Relaxed structures from a DFT study of the reaction CH3* + H* → CH4(g) (recombinative desorption) at two neighbouring atoms of a step's edge (Si-CH3 and Si-H) on otherwise H-covered 4H-SiC(000-1) with bilayer steps

They can include metastable forms and reference structures, such as a clean host or a free molecule. Learned potentials proposed many of the starting structures, and made any amorphous part.

A slab (C80H70Si80), relaxed in r2SCAN+rVV10 with the first 96 atoms held:
230
Lattice="12.2996 0 0 0 21.3035 0 0 0 22.5" pbc="T T F"
H 0 0 6
H 3.075 0 6
H 6.15 0 6
H 9.225 0 6
H 1.537 2.663 6
H 4.612 2.663 6
H 7.687 2.663 6
H 10.762 2.663 6
H 0 5.326 6
H 3.075 5.326 6
H 6.15 5.326 6
H 9.225 5.326 6
H 1.537 7.989 6
H 4.612 7.989 6
H 7.687 7.989 6
H 10.762 7.989 6
H 0 10.652 6
H 3.075 10.652 6
H 6.15 10.652 6
H 9.225 10.652 6
H 1.537 13.315 6
H 4.612 13.315 6
H 7.687 13.315 6
H 10.762 13.315 6
H 0 15.978 6
H 3.075 15.978 6
H 6.15 15.978 6
H 9.225 15.978 6
H 1.537 18.641 6
H 4.612 18.641 6
H 7.687 18.641 6
H 10.762 18.641 6
Si 0 0 7.49
Si 3.075 0 7.49
Si 6.15 0 7.49
Si 9.225 0 7.49
Si 1.537 2.663 7.49
Si 4.612 2.663 7.49
Si 7.687 2.663 7.49
Si 10.762 2.663 7.49
Si 0 5.326 7.49
Si 3.075 5.326 7.49
Si 6.15 5.326 7.49
Si 9.225 5.326 7.49
Si 1.537 7.989 7.49
Si 4.612 7.989 7.49
Si 7.687 7.989 7.49
Si 10.762 7.989 7.49
Si 0 10.652 7.49
Si 3.075 10.652 7.49
Si 6.15 10.652 7.49
Si 9.225 10.652 7.49
Si 1.537 13.315 7.49
Si 4.612 13.315 7.49
Si 7.687 13.315 7.49
Si 10.762 13.315 7.49
Si 0 15.978 7.49
Si 3.075 15.978 7.49
Si 6.15 15.978 7.49
Si 9.225 15.978 7.49
Si 1.537 18.641 7.49
Si 4.612 18.641 7.49
Si 7.687 18.641 7.49
Si 10.762 18.641 7.49
C 0 1.775 8.117
C 3.075 1.775 8.117
C 6.15 1.775 8.117
C 9.225 1.775 8.117
C 1.537 4.438 8.117
C 4.612 4.438 8.117
C 7.687 4.438 8.117
C 10.762 4.438 8.117
C 0 7.101 8.117
C 3.075 7.101 8.117
C 6.15 7.101 8.117
C 9.225 7.101 8.117
C 1.537 9.764 8.117
C 4.612 9.764 8.117
C 7.687 9.764 8.117
C 10.762 9.764 8.117
C 0 12.427 8.117
C 3.075 12.427 8.117
C 6.15 12.427 8.117
C 9.225 12.427 8.117
C 1.537 15.09 8.117
C 4.612 15.09 8.117
C 7.687 15.09 8.117
C 10.762 15.09 8.117
C 0 17.753 8.117
C 3.075 17.753 8.117
C 6.15 17.753 8.117
C 9.225 17.753 8.117
C 1.537 20.416 8.117
C 4.612 20.416 8.117
C 7.687 20.416 8.117
C 10.762 20.416 8.117
Si 0 1.78 10.002
Si 3.075 1.781 10.003
Si 6.149 1.78 10.002
Si 9.224 1.779 10.002
Si 1.537 4.445 9.999
Si 4.61 4.446 10.003
Si 7.687 4.44 9.999
Si 10.764 4.441 9.998
Si 0.003 7.104 10.001
Si 3.068 7.115 10.008
Si 6.146 7.096 9.999
Si 9.228 7.102 9.999
Si 1.548 9.756 10.008
Si 4.566 9.761 9.993
Si 7.709 9.771 9.984
Si 10.773 9.76 10
Si 0.004 12.42 10
Si 3.067 12.417 10
Si 6.146 12.418 9.997
Si 9.233 12.426 9.998
Si 1.538 15.086 10.009
Si 4.611 15.085 10.008
Si 7.687 15.088 10.008
Si 10.765 15.09 10.008
Si 0.001 17.747 10.014
Si 3.075 17.745 10.015
Si 6.149 17.746 10.014
Si 9.225 17.746 10.014
Si 1.538 20.423 9.986
Si 4.612 20.422 9.986
Si 7.687 20.422 9.986
Si 10.762 20.422 9.986
C 1.538 0.889 10.591
C 4.612 0.889 10.591
C 7.687 0.889 10.591
C 10.762 0.889 10.591
C 0 3.554 10.591
C 3.074 3.556 10.592
C 6.149 3.556 10.592
C 9.224 3.556 10.592
C 1.535 6.213 10.579
C 4.612 6.225 10.59
C 7.685 6.221 10.585
C 10.761 6.216 10.582
C 0 8.873 10.633
C 3.068 8.875 10.635
C 6.153 8.891 10.611
C 9.227 8.875 10.632
C 1.535 11.532 10.633
C 4.61 11.526 10.631
C 7.691 11.535 10.633
C 10.763 11.534 10.631
C 0 14.195 10.628
C 3.076 14.189 10.63
C 6.149 14.189 10.629
C 9.226 14.196 10.629
C 0 19.537 10.568
C 3.075 19.536 10.568
C 6.15 19.536 10.568
C 9.224 19.536 10.567
C 1.538 16.864 10.665
C 4.613 16.863 10.664
C 7.687 16.864 10.664
C 10.762 16.867 10.664
H 1.537 0.884 11.692
H 4.612 0.884 11.692
H 7.687 0.883 11.692
H 10.762 0.883 11.692
H 0.001 3.56 11.692
H 3.072 3.563 11.693
H 6.149 3.557 11.693
H 9.226 3.558 11.693
H 1.555 6.219 11.68
H 4.584 6.236 11.693
H 7.687 6.207 11.687
H 10.766 6.2 11.682
H 0 19.584 11.662
H 3.075 19.583 11.662
H 6.15 19.583 11.662
H 9.225 19.584 11.661
Si 6.154 9.12 12.41
Si 0.007 8.868 12.518
Si 9.247 8.862 12.508
Si 1.536 11.497 12.525
Si 4.602 11.484 12.51
Si 7.697 11.544 12.517
Si 10.772 11.518 12.521
Si 0.001 14.172 12.517
Si 3.079 14.157 12.518
Si 6.146 14.166 12.517
Si 9.228 14.18 12.516
Si 3.014 8.669 12.589
Si 1.541 16.834 12.565
Si 4.612 16.835 12.565
Si 7.686 16.839 12.564
Si 10.763 16.846 12.564
H 9.232 7.464 13.038
H 12.279 7.467 13.038
C 4.6 9.642 13.143
C 1.521 9.745 13.126
C 7.709 9.73 13.138
C 10.761 9.741 13.12
C 0.002 12.406 13.118
C 3.08 12.373 13.126
C 6.142 12.382 13.121
C 9.233 12.403 13.122
C 1.543 15.039 13.116
C 4.612 15.04 13.117
C 7.685 15.044 13.115
C 10.764 15.054 13.115
C 0.004 17.594 13.314
C 3.077 17.593 13.315
C 6.149 17.593 13.314
C 9.223 17.599 13.313
H 0.014 18.685 13.303
H 3.078 18.684 13.301
H 6.145 18.684 13.301
H 9.217 18.69 13.302
H 1.488 9.73 14.225
H 4.676 9.718 14.235
H 7.666 9.749 14.232
H 10.765 9.738 14.22
H 0.001 12.412 14.219
H 3.076 12.387 14.226
H 6.147 12.405 14.222
H 9.232 12.413 14.222
H 1.54 15.029 14.217
H 4.613 15.031 14.218
H 7.687 15.034 14.216
H 10.764 15.041 14.215
H 0.002 17.293 14.371
H 3.077 17.294 14.372
H 6.15 17.293 14.371
H 9.225 17.298 14.37

A slab (C81H74Si80), relaxed in r2SCAN+rVV10 with the first 96 atoms held:
235
Lattice="12.2996 0 0 0 21.3035 0 0 0 22.5" pbc="T T F"
H 0 0 6
H 3.075 0 6
H 6.15 0 6
H 9.225 0 6
H 1.537 2.663 6
H 4.612 2.663 6
H 7.687 2.663 6
H 10.762 2.663 6
H 0 5.326 6
H 3.075 5.326 6
H 6.15 5.326 6
H 9.225 5.326 6
H 1.537 7.989 6
H 4.612 7.989 6
H 7.687 7.989 6
H 10.762 7.989 6
H 0 10.652 6
H 3.075 10.652 6
H 6.15 10.652 6
H 9.225 10.652 6
H 1.537 13.315 6
H 4.612 13.315 6
H 7.687 13.315 6
H 10.762 13.315 6
H 0 15.978 6
H 3.075 15.978 6
H 6.15 15.978 6
H 9.225 15.978 6
H 1.537 18.641 6
H 4.612 18.641 6
H 7.687 18.641 6
H 10.762 18.641 6
Si 0 0 7.49
Si 3.075 0 7.49
Si 6.15 0 7.49
Si 9.225 0 7.49
Si 1.537 2.663 7.49
Si 4.612 2.663 7.49
Si 7.687 2.663 7.49
Si 10.762 2.663 7.49
Si 0 5.326 7.49
Si 3.075 5.326 7.49
Si 6.15 5.326 7.49
Si 9.225 5.326 7.49
Si 1.537 7.989 7.49
Si 4.612 7.989 7.49
Si 7.687 7.989 7.49
Si 10.762 7.989 7.49
Si 0 10.652 7.49
Si 3.075 10.652 7.49
Si 6.15 10.652 7.49
Si 9.225 10.652 7.49
Si 1.537 13.315 7.49
Si 4.612 13.315 7.49
Si 7.687 13.315 7.49
Si 10.762 13.315 7.49
Si 0 15.978 7.49
Si 3.075 15.978 7.49
Si 6.15 15.978 7.49
Si 9.225 15.978 7.49
Si 1.537 18.641 7.49
Si 4.612 18.641 7.49
Si 7.687 18.641 7.49
Si 10.762 18.641 7.49
C 0 1.775 8.117
C 3.075 1.775 8.117
C 6.15 1.775 8.117
C 9.225 1.775 8.117
C 1.537 4.438 8.117
C 4.612 4.438 8.117
C 7.687 4.438 8.117
C 10.762 4.438 8.117
C 0 7.101 8.117
C 3.075 7.101 8.117
C 6.15 7.101 8.117
C 9.225 7.101 8.117
C 1.537 9.764 8.117
C 4.612 9.764 8.117
C 7.687 9.764 8.117
C 10.762 9.764 8.117
C 0 12.427 8.117
C 3.075 12.427 8.117
C 6.15 12.427 8.117
C 9.225 12.427 8.117
C 1.537 15.09 8.117
C 4.612 15.09 8.117
C 7.687 15.09 8.117
C 10.762 15.09 8.117
C 0 17.753 8.117
C 3.075 17.753 8.117
C 6.15 17.753 8.117
C 9.225 17.753 8.117
C 1.537 20.416 8.117
C 4.612 20.416 8.117
C 7.687 20.416 8.117
C 10.762 20.416 8.117
Si 0 1.779 10.002
Si 3.075 1.78 10.002
Si 6.149 1.78 10.002
Si 9.224 1.779 10.002
Si 1.538 4.442 9.999
Si 4.612 4.444 10.002
Si 7.687 4.442 9.999
Si 10.762 4.441 9.998
Si 0 7.103 10
Si 3.075 7.105 9.999
Si 6.15 7.105 9.999
Si 9.224 7.103 10
Si 1.535 9.763 9.998
Si 4.612 9.764 9.996
Si 7.69 9.762 9.998
Si 10.762 9.76 10
Si -0.001 12.422 9.999
Si 3.074 12.42 9.999
Si 6.15 12.42 9.999
Si 9.225 12.422 9.999
Si 1.537 15.088 10.008
Si 4.612 15.087 10.008
Si 7.687 15.088 10.008
Si 10.762 15.088 10.008
Si 0 17.746 10.014
Si 3.075 17.746 10.014
Si 6.15 17.746 10.014
Si 9.225 17.746 10.014
Si 1.538 20.422 9.986
Si 4.612 20.422 9.986
Si 7.687 20.423 9.986
Si 10.762 20.422 9.986
C 1.538 0.889 10.591
C 4.612 0.889 10.591
C 7.687 0.889 10.591
C 10.762 0.889 10.591
C 0 3.555 10.591
C 3.075 3.555 10.592
C 6.15 3.555 10.592
C 9.224 3.555 10.591
C 1.539 6.217 10.584
C 4.612 6.221 10.583
C 7.686 6.217 10.584
C 10.762 6.216 10.583
C 0 8.873 10.632
C 3.074 8.881 10.622
C 6.15 8.881 10.622
C 9.225 8.873 10.632
C 1.536 11.532 10.632
C 4.612 11.531 10.633
C 7.688 11.532 10.632
C 10.762 11.532 10.631
C 0 14.194 10.629
C 3.075 14.192 10.629
C 6.15 14.192 10.629
C 9.225 14.194 10.629
C 0 19.536 10.568
C 3.075 19.536 10.568
C 6.15 19.536 10.568
C 9.224 19.537 10.567
C 1.538 16.865 10.664
C 4.612 16.865 10.664
C 7.687 16.865 10.664
C 10.762 16.866 10.664
H 1.538 0.884 11.692
H 4.612 0.884 11.692
H 7.686 0.884 11.692
H 10.762 0.883 11.692
H 0 3.559 11.693
H 3.074 3.559 11.693
H 6.15 3.56 11.693
H 9.225 3.559 11.693
H 1.545 6.209 11.685
H 4.614 6.223 11.684
H 7.679 6.209 11.685
H 10.762 6.199 11.682
H 0 19.584 11.661
H 3.075 19.583 11.662
H 6.15 19.583 11.662
H 9.224 19.584 11.661
Si 3.066 8.864 12.502
Si 6.158 8.864 12.502
Si 9.23 8.863 12.513
Si 12.295 8.863 12.513
Si 1.537 11.513 12.52
Si 4.612 11.507 12.52
Si 7.688 11.513 12.52
Si 10.762 11.515 12.521
Si 0 14.172 12.517
Si 3.075 14.168 12.517
Si 6.149 14.168 12.517
Si 9.225 14.172 12.517
Si 1.538 16.839 12.565
Si 4.612 16.838 12.565
Si 7.687 16.839 12.565
Si 10.762 16.841 12.564
H 9.237 7.462 13.037
H 12.288 7.461 13.037
C 1.529 9.73 13.127
C 4.612 9.713 13.131
C 7.696 9.73 13.127
C 10.762 9.736 13.121
C 0 12.397 13.118
C 3.076 12.389 13.12
C 6.149 12.389 13.12
C 9.225 12.397 13.118
C 1.538 15.046 13.115
C 4.612 15.044 13.116
C 7.686 15.046 13.115
C 10.762 15.048 13.115
C 0.001 17.597 13.314
C 3.075 17.596 13.314
C 6.149 17.596 13.314
C 9.224 17.597 13.314
H 0.002 18.688 13.302
H 3.077 18.686 13.302
H 6.148 18.686 13.302
H 9.222 18.688 13.302
H 3.71 5.348 13.752
H 4.61 3.818 13.887
H 5.481 5.372 13.863
C 4.577 4.862 14.196
H 1.53 9.732 14.225
H 4.612 9.721 14.229
H 7.695 9.732 14.225
H 10.762 9.736 14.22
H -0.001 12.405 14.219
H 3.075 12.401 14.22
H 6.15 12.402 14.22
H 9.225 12.405 14.219
H 1.538 15.035 14.216
H 4.612 15.034 14.217
H 7.687 15.035 14.216
H 10.762 15.037 14.216
H 0 17.296 14.37
H 3.075 17.295 14.371
H 6.15 17.295 14.371
H 9.224 17.296 14.37
H 4.508 4.919 15.28
